Relaxed surfaces of AlGa2N3 (Cmc21)

Miller indices refer to the conventional cell with roughly a = 9.5 Å, b = 5.5 Å, c = 5.2 Å. A slab's termination, or an adsorbate's site, needn't be the most stable one. Unless it was free, the lattice is the bulk crystal's, which may come from another functional.

A (100) slab (6 Al, 12 Ga and 18 N atoms), relaxed in r2SCAN+rVV10:
36
Lattice="5.1144 0 0 0 5.4546 0 0 0 26.5241" pbc="T T F"
N 3.2 0.936 6.992
N 0.643 4.519 6.992
Ga 5.014 0.748 7.164
Ga 2.457 4.706 7.164
Al 2.573 1.842 8.483
N 0.684 1.863 8.524
Al 0.016 3.613 8.483
N 3.241 3.592 8.524
Ga 0.004 0.91 10.114
N 3.164 0.942 10.067
N 0.606 4.512 10.067
Ga 2.562 4.544 10.114
N 0.611 1.796 11.725
Ga 2.564 1.812 11.691
Ga 0.006 3.642 11.691
N 3.168 3.659 11.725
Al 0.004 0.896 13.262
N 3.228 0.866 13.262
N 0.671 4.589 13.262
Al 2.561 4.559 13.262
N 0.611 1.796 14.799
Ga 2.564 1.812 14.833
Ga 0.006 3.642 14.833
N 3.168 3.659 14.799
Ga 0.004 0.91 16.411
Ga 2.562 4.544 16.411
N 3.164 0.942 16.457
N 0.606 4.512 16.457
Al 2.573 1.842 18.041
N 0.684 1.863 18
Al 0.016 3.613 18.041
N 3.241 3.592 18
Ga 5.014 0.748 19.36
Ga 2.457 4.706 19.36
N 3.2 0.936 19.532
N 0.643 4.519 19.532

A (310) slab (8 Al, 16 Ga and 24 N atoms), relaxed in r2SCAN+rVV10:
48
Lattice="5.1144 0 0 0 9.4488 0 0 0 23.121" pbc="T T F"
N 0.62 3.153 6.991
N 0.693 6.342 7.079
N 0.623 9.416 7.066
Ga 2.411 3.156 7.26
Al 2.439 6.312 7.283
Ga 2.417 9.434 7.284
Ga 0.03 1.576 7.835
Ga 0.038 4.746 7.815
Al 0.034 7.863 7.834
N 3.205 4.758 7.883
N 3.256 7.842 7.884
N 3.199 1.578 7.958
N 0.607 7.876 9.697
N 0.679 1.617 9.766
Al 2.559 1.587 9.788
N 0.614 4.689 9.763
Ga 2.553 4.712 9.794
Ga 2.548 7.877 9.782
Ga 0.019 0.017 10.621
N 3.177 0.038 10.63
Al 0.019 3.141 10.623
N 3.239 3.113 10.631
Ga 0.018 6.298 10.637
N 3.176 6.3 10.694
N 0.619 3.152 12.427
Ga 2.576 3.153 12.484
N 0.682 6.339 12.49
Al 2.576 6.31 12.498
N 0.62 9.413 12.491
Ga 2.576 9.435 12.5
Ga 5.105 1.574 13.339
Ga 5.11 4.739 13.327
Al 0.002 7.864 13.333
N 3.164 1.575 13.424
N 3.171 4.762 13.358
N 3.236 7.834 13.355
N 0.699 1.609 15.237
N 0.647 4.693 15.238
N 0.642 7.874 15.163
Al 2.591 1.588 15.287
Ga 2.595 4.705 15.306
Ga 2.588 7.875 15.286
Ga 4.974 0.017 15.837
Al 4.997 3.14 15.838
Ga 4.968 6.295 15.861
N 3.251 3.11 16.042
N 3.181 0.035 16.055
N 3.177 6.298 16.13

A (110) slab (6 Al, 12 Ga and 18 N atoms), relaxed in r2SCAN+rVV10 with the first 12 atoms held:
36
Lattice="5.1144 0 0 0 5.4566 0 0 0 26.5761" pbc="T T F"
Ga 5.114 1.832 11.696
N 3.161 1.864 11.694
Al 2.557 3.645 11.704
N 0.666 3.662 11.734
N 3.223 4.525 13.23
N 0.604 0.867 13.27
Ga 2.556 0.899 13.269
Al 0 4.542 13.26
Ga 2.556 3.643 14.834
N 0.604 3.66 14.807
N 3.161 1.797 14.882
Ga 5.114 1.814 14.855
N 0.695 0.926 7.024
N 3.194 4.571 6.96
Al 2.458 0.739 7.18
Ga 5.007 4.727 7.171
Al 0.009 1.827 8.487
N 3.231 1.796 8.492
N 0.617 3.594 8.54
Ga 2.564 3.612 8.491
N 0.598 0.945 10.08
Ga 2.553 0.909 10.123
Ga 5.111 4.55 10.143
N 3.158 4.517 10.153
Al 2.553 0.908 16.417
N 3.156 4.58 16.422
Ga 5.111 4.563 16.407
N 0.66 0.941 16.461
Al 0.005 1.818 18.034
N 3.229 1.788 17.966
N 0.613 3.587 18.002
Ga 2.559 3.603 18.04
Ga 2.441 0.726 19.369
Ga 4.994 4.698 19.386
N 0.629 0.925 19.534
N 3.184 4.502 19.615

A (010) slab (8 Al, 16 Ga and 24 N atoms), relaxed in r2SCAN+rVV10:
48
Lattice="5.1144 0 0 0 9.4523 0 0 0 23.1213" pbc="T T F"
N 3.248 0 7.008
N 3.181 3.188 7.067
N 3.181 6.264 7.067
Al 4.991 0 7.262
Ga 4.974 3.156 7.286
Ga 4.974 6.296 7.286
Ga 2.594 1.564 7.815
Ga 2.594 7.888 7.815
N 0.647 1.542 7.884
Al 2.587 4.726 7.857
N 0.647 7.911 7.884
N 0.694 4.726 7.963
N 3.229 4.726 9.698
N 3.171 1.537 9.763
Ga 5.109 1.567 9.796
Al 5.113 4.726 9.776
N 3.171 7.915 9.763
Ga 5.109 7.885 9.796
Al 2.575 0 10.639
N 0.619 3.187 10.631
Ga 2.576 3.157 10.62
N 0.619 6.265 10.631
Ga 2.576 6.295 10.62
N 0.68 0 10.697
N 3.238 0 12.424
Al 0.018 0 12.482
Ga 0.019 3.157 12.501
N 3.177 3.187 12.491
Ga 0.019 6.295 12.501
N 3.177 6.265 12.491
Ga 2.552 1.567 13.326
Al 2.555 4.726 13.346
Ga 2.552 7.885 13.326
N 0.614 1.537 13.359
N 0.671 4.726 13.423
N 0.614 7.915 13.359
N 3.204 1.542 15.237
N 3.251 4.726 15.159
N 3.204 7.911 15.237
Ga 0.037 1.564 15.306
Al 0.029 4.726 15.264
Ga 0.037 7.888 15.306
Ga 2.417 3.156 15.836
Ga 2.417 6.296 15.836
Al 2.434 0 15.859
N 0.69 0 16.114
N 0.624 3.188 16.054
N 0.624 6.264 16.054
